Relaxed structures: Pbcn BiVO4(010) on Fm-3m PrN(100)

1 cell of BiVO4(010) on 2 of PrN(100), with [001] along [001]; the film is strained by +3.8% and −1.0% in the plane and −1.0% along its normal. The learned potential PET-MAD placed the film on the substrate, for up to three pairs of terminations. DFT then relaxed up to 6 Å on each side of the interface, with the rest of the substrate held and the rest of the film rigid, and the same atoms of each slab alone.

The interface (8 Bi, 18 N, 32 O, 18 Pr and 8 V atoms), relaxed in r2SCAN+rVV10:
84
Lattice="3.6786 3.6786 0 -3.6786 3.6786 0 0 0 60.48" pbc="T T F"
Pr 0.002 0.002 7.43
Pr 0.002 3.68 7.43
N -1.843 5.51 7.538
N 1.835 5.51 7.538
N -0.003 0.002 9.905
N -0.002 3.681 9.905
Pr -1.838 1.839 9.995
Pr -1.838 5.518 9.995
Pr 0 0 12.628
N -1.839 1.839 12.628
N 1.839 1.839 12.628
Pr 0 3.679 12.628
N 0 0 15.229
Pr -1.839 1.839 15.229
Pr 1.839 1.839 15.229
N 0 3.679 15.229
Pr 0 0 17.83
N -1.839 1.839 17.83
N 1.839 1.839 17.83
Pr 0 3.679 17.83
N 0 0 20.432
Pr -1.839 1.839 20.432
Pr 1.839 1.839 20.432
N 0 3.679 20.432
Pr 0 0 23.033
N -1.839 1.839 23.033
N 1.839 1.839 23.033
Pr 0 3.679 23.033
N 0.022 3.675 25.649
Pr 1.838 1.839 25.655
N 3.656 3.688 25.651
Pr 1.838 5.514 25.652
N -1.861 1.957 28.077
N -1.814 5.446 28.092
Pr -3.67 3.671 28.248
Pr -0.015 3.673 28.248
O 0.494 3.614 30.747
O 3.207 3.986 30.743
V 1.846 3.834 31.721
Bi -1.837 3.847 31.769
O 2.088 2.314 32.634
O 1.588 5.38 32.582
O 0.354 0.428 33.445
O -0.348 3.589 33.456
V 0.019 2.009 34.245
Bi -0.006 5.687 34.474
O -1.274 1.752 35.288
O 1.316 2.253 35.297
O -0.18 4.385 36.629
O 0.215 6.982 36.632
Bi 0.019 1.998 37.525
V 0.016 5.682 37.69
O 2.135 2.281 38.52
O 1.574 5.407 38.523
O 0.296 0.438 39.306
O -0.265 3.568 39.308
V -1.824 3.839 40.138
Bi 1.852 3.843 40.306
O -2.024 2.541 41.199
O -1.624 5.137 41.199
O 0.571 3.552 42.527
O 3.145 4.13 42.526
Bi -1.823 3.846 43.422
V 1.858 3.842 43.576
O 2.193 2.306 44.414
O 1.52 5.38 44.412
O 0.355 0.466 45.215
O -0.322 3.539 45.221
V 0.018 2.002 46.055
Bi 0.023 5.678 46.207
O -1.27 1.712 47.104
O 1.301 2.291 47.108
O -0.274 4.41 48.435
O 0.308 6.96 48.435
Bi 0.019 1.999 49.355
V 0.016 5.685 49.476
O 2.131 2.36 50.283
O 1.577 5.322 50.284
O 0.291 0.454 51.11
O -0.256 3.54 51.126
V -1.828 3.836 52.014
Bi 1.851 3.84 51.995
O -2.072 2.51 52.966
O -1.598 5.162 52.967

The strained slab of Pbcn BiVO4(010) alone (8 Bi, 32 O and 8 V atoms), relaxed in r2SCAN+rVV10:
48
Lattice="3.6786 3.6786 0 -3.6786 3.6786 0 0 0 35.84" pbc="T T F"
O 0.598 3.553 6.813
O 3.242 4.046 6.903
V 1.853 3.842 7.81
Bi -1.917 3.862 7.828
O 2.103 2.298 8.749
O 1.498 5.431 8.654
O 0.363 0.446 9.541
O -0.349 3.573 9.53
V 0.029 2.03 10.341
Bi -0.002 5.679 10.469
O -1.264 1.75 11.363
O 1.296 2.288 11.405
O -0.191 4.389 12.712
O 0.205 6.986 12.715
Bi 0.008 2.002 13.608
V 0.006 5.686 13.774
O 2.124 2.285 14.603
O 1.563 5.411 14.606
O 0.285 0.442 15.39
O -0.275 3.572 15.392
V -1.835 3.843 16.221
Bi 1.841 3.847 16.39
O -2.034 2.545 17.282
O -1.635 5.141 17.282
O 0.561 3.556 18.61
O 3.134 4.134 18.609
Bi -1.834 3.85 19.505
V 1.847 3.846 19.66
O 2.182 2.31 20.497
O 1.509 5.384 20.495
O 0.345 0.47 21.299
O -0.333 3.543 21.305
V 0.007 2.006 22.139
Bi 0.012 5.682 22.291
O -1.28 1.716 23.188
O 1.29 2.295 23.192
O -0.285 4.413 24.519
O 0.297 6.964 24.518
Bi 0.009 2.003 25.438
V 0.006 5.689 25.559
O 2.121 2.364 26.366
O 1.566 5.326 26.367
O 0.28 0.458 27.194
O -0.267 3.544 27.209
V -1.839 3.84 28.098
Bi 1.84 3.844 28.078
O -2.083 2.514 29.049
O -1.608 5.166 29.05
